Relaxed surfaces of TaTi3C4 (Pm-3m)

Miller indices refer to the conventional cell with roughly a = 4.4 Å. A slab's termination, or an adsorbate's site, needn't be the most stable one. Unless it was free, the lattice is the bulk crystal's, which may come from another functional.

A (100) slab with OH added as an adsorbate (C16HOTa4Ti12), relaxed in RPBE with the first 16 atoms held:
34
Lattice="4.3979 4.3979 0 -4.3979 4.3979 0 0 0 21.4969" pbc="T T F"
C 0 0 6.161
C -2.199 2.199 6.181
C 2.199 2.199 6.181
C 0 4.398 6.161
Ti 0 2.199 6.289
Ti -2.199 4.398 6.289
Ti 2.199 4.398 6.289
Ti 0 6.597 6.289
Ta 0 0 8.399
Ti -2.199 2.199 8.399
C 0 2.199 8.399
Ti 2.199 2.199 8.399
C -2.199 4.398 8.399
Ta 0 4.398 8.399
C 2.199 4.398 8.399
C 0 6.597 8.399
C 0 0 10.619
C -2.199 2.198 10.601
Ti 0 2.164 10.576
C 2.199 2.198 10.601
Ti -2.229 4.397 10.576
C 0 4.397 10.597
Ti 2.229 4.397 10.576
Ti 0 6.628 10.571
Ta 0 4.397 12.655
Ti -2.198 6.597 12.678
Ti 2.197 6.597 12.678
C 0 2.214 12.843
C -2.178 4.398 12.817
C 2.178 4.397 12.817
C 0 6.584 12.837
Ta -0.001 8.793 13.008
O -0.002 8.782 14.973
H 0.017 0.776 15.529

A (100) slab with OH added as an adsorbate (C16HOTa4Ti12), relaxed in RPBE with the first 16 atoms held:
34
Lattice="4.3979 4.3979 0 -4.3979 4.3979 0 0 0 21.4969" pbc="T T F"
C 0 0 6.161
C -2.199 2.199 6.181
C 2.199 2.199 6.181
C 0 4.398 6.161
Ti 0 2.199 6.289
Ti -2.199 4.398 6.289
Ti 2.199 4.398 6.289
Ti 0 6.597 6.289
Ta 0 0 8.399
Ti -2.199 2.199 8.399
C 0 2.199 8.399
Ti 2.199 2.199 8.399
C -2.199 4.398 8.399
Ta 0 4.398 8.399
C 2.199 4.398 8.399
C 0 6.597 8.399
C 0 -0.001 10.615
Ti 0.028 2.199 10.577
C 2.199 2.2 10.564
Ti -2.199 4.426 10.573
C 0 4.397 10.615
Ti 2.199 4.365 10.576
Ti -0.028 6.596 10.577
C 2.199 6.596 10.583
Ta -4.396 4.398 12.686
Ta -0.002 4.398 12.686
Ti 2.199 6.596 12.666
C -0.027 2.199 12.829
C -2.199 4.382 12.838
C 2.199 4.418 12.846
C 0.027 6.597 12.829
Ti -2.199 6.595 13.093
O -2.199 6.591 14.962
H 2.199 2.968 15.54
